Relaxed structures from a DFT study of Ti(NMe2)4 adsorbed on bare InP(110)

They can include metastable forms and reference structures, such as a clean host or a free molecule. Learned potentials proposed many of the starting structures, and made any amorphous part.

A slab (C8H24In30N4P30Ti), relaxed in r2SCAN+rVV10 with the first 24 atoms held:
97
Lattice="12.4857 0 0 0 11.7716 0 0 0 33" pbc="T T F"
P 2.082 1.655 5
P 6.243 1.657 5.001
P 10.404 1.655 5
P 2.081 7.543 5.002
P 6.243 7.545 5.001
P 10.405 7.543 5.002
In 0 0.414 5.651
In 4.163 0.413 5.651
In 8.323 0.413 5.651
In 0 6.3 5.651
In 4.162 6.301 5.651
In 8.323 6.301 5.651
In 2.083 2.927 7.23
In 6.243 2.928 7.231
In 10.403 2.927 7.23
In 2.08 8.813 7.234
In 6.243 8.815 7.232
In 10.406 8.813 7.234
P 0 4.403 7.308
P 4.162 4.407 7.311
P 8.323 4.407 7.311
P 0 10.293 7.313
P 4.161 10.292 7.313
P 8.325 10.292 7.313
P 2.08 1.458 9.359
P 6.239 1.462 9.36
P 10.398 1.468 9.367
In 0.006 5.926 9.365
In 4.157 5.931 9.362
In 8.329 5.931 9.364
P 2.083 7.43 9.407
P 6.243 7.422 9.406
P 10.409 7.423 9.402
In 4.161 11.73 9.449
In 8.319 11.738 9.434
In 12.48 11.751 9.404
In 6.247 2.939 11.441
P 0.006 4.387 11.387
P 4.14 4.36 11.365
P 8.34 4.382 11.383
In 2.073 2.887 11.478
In 10.416 2.914 11.48
P 12.481 10.294 11.52
In 2.098 8.83 11.59
In 6.231 8.812 11.592
In 10.377 8.832 11.574
P 4.168 10.33 11.603
P 8.307 10.328 11.572
In 0.012 0.466 13.132
In 4.094 6.182 13.059
In 8.329 6.214 13.076
In 12.463 6.229 13.075
In 4.18 0.386 13.416
In 8.374 0.402 13.357
P 2.066 1.744 13.745
P 6.262 1.774 13.666
P 10.457 1.768 13.746
P 6.196 7.347 13.73
P 2.052 7.446 13.771
P 10.393 7.465 13.768
H 8.457 9.358 14.556
H 6.766 9.771 14.762
H 4.681 9.347 15.047
H 3.019 9.935 15.08
C 7.75 9.854 15.233
N 8.103 11.255 15.456
C 3.988 9.995 15.589
N 4.463 11.386 15.629
H 10.145 10.84 15.814
H 8.379 2.306 15.869
H 7.317 3.703 15.932
H 2.504 0.23 16.172
Ti 6.362 0.286 16.187
H 7.741 9.281 16.166
C 9.296 11.337 16.301
H 3.737 1.451 16.406
C 3.543 0.38 16.483
H 9.577 0.602 16.481
C 7.679 2.842 16.512
H 3.839 9.588 16.595
N 6.572 2.006 16.928
H 5.084 3.475 17.197
H 5.813 9.266 17.181
H 9.113 10.842 17.262
H 8.233 3.212 17.386
H 3.639 0.063 17.531
C 5.641 2.719 17.77
N 6.428 11.164 17.894
C 6.081 9.769 18.107
H 4.928 2.037 18.232
H 6.174 3.244 18.574
H 6.924 9.222 18.552
H 5.234 9.675 18.803
H 7.204 0.987 19.022
C 6.883 11.728 19.151
H 7.729 11.151 19.552
H 6.089 11.693 19.912

A slab (C8H24In30N4P30Ti), relaxed in r2SCAN+rVV10 with the first 24 atoms held:
97
Lattice="12.4857 0 0 0 11.7716 0 0 0 33" pbc="T T F"
P 2.082 1.655 5
P 6.243 1.657 5.001
P 10.404 1.655 5
P 2.081 7.543 5.002
P 6.243 7.545 5.001
P 10.405 7.543 5.002
In 0 0.414 5.651
In 4.163 0.413 5.651
In 8.323 0.413 5.651
In 0 6.3 5.651
In 4.162 6.301 5.651
In 8.323 6.301 5.651
In 2.083 2.927 7.23
In 6.243 2.928 7.231
In 10.403 2.927 7.23
In 2.08 8.813 7.234
In 6.243 8.815 7.232
In 10.406 8.813 7.234
P 0 4.403 7.308
P 4.162 4.407 7.311
P 8.323 4.407 7.311
P 0 10.293 7.313
P 4.161 10.292 7.313
P 8.325 10.292 7.313
P 2.084 1.478 9.366
P 6.233 1.48 9.367
P 10.399 1.485 9.382
In 0.006 5.917 9.37
In 4.162 5.915 9.376
In 8.328 5.924 9.371
P 2.088 7.419 9.409
P 6.24 7.416 9.404
P 10.41 7.41 9.39
In 4.158 11.738 9.448
In 0 11.766 9.396
In 8.316 11.764 9.397
P 4.162 4.382 11.417
P 8.33 4.411 11.415
P 12.482 4.381 11.404
In 2.085 2.907 11.493
In 6.254 2.928 11.481
In 10.401 2.927 11.514
P 0.006 10.272 11.484
P 8.31 10.285 11.494
In 2.115 8.823 11.591
In 6.2 8.829 11.575
In 10.396 8.813 11.557
P 4.162 10.362 11.611
In 0.003 0.422 13.102
In 8.342 0.452 13.102
In 4.14 6.234 13.101
In 12.436 6.236 13.077
In 8.31 6.268 13.098
In 4.215 0.41 13.462
P 2.046 1.702 13.716
P 6.33 1.778 13.725
P 10.425 1.676 13.766
P 2.037 7.428 13.765
P 6.218 7.472 13.775
P 10.388 7.505 13.776
H 3.816 9.331 14.79
H 6.033 10.216 15.01
H 2.401 10.33 15.116
H 4.958 3.789 15.31
H 3.281 3.263 15.499
C 3.397 10.07 15.481
N 4.256 11.26 15.551
C 5.631 10.816 15.837
H 6.285 11.679 15.985
H 0.251 0.077 16.102
C 4.185 3.533 16.05
H 0.481 2.586 16.192
H 3.3 9.576 16.458
H 3.976 4.428 16.655
H 5.657 10.179 16.727
H 6.68 2.944 16.796
N 4.643 2.439 16.891
C 0.839 0.059 17.034
Ti 3.621 0.848 17.017
N 1.76 1.173 17.094
C 1.064 2.443 17.111
H 1.36 10.872 17.085
H 1.767 3.27 17.206
C 5.89 2.783 17.542
H 0.123 0.095 17.867
H 0.372 2.484 17.964
H 5.782 3.71 18.122
H 6.212 1.999 18.226
H 6.115 11.694 18.349
N 4.023 11.719 18.648
C 5.369 11.416 19.094
H 5.488 10.342 19.294
H 2.048 11.562 19.35
C 3.06 11.304 19.65
H 3.111 10.219 19.823
H 5.604 0.18 20.024
H 3.264 0.023 20.612
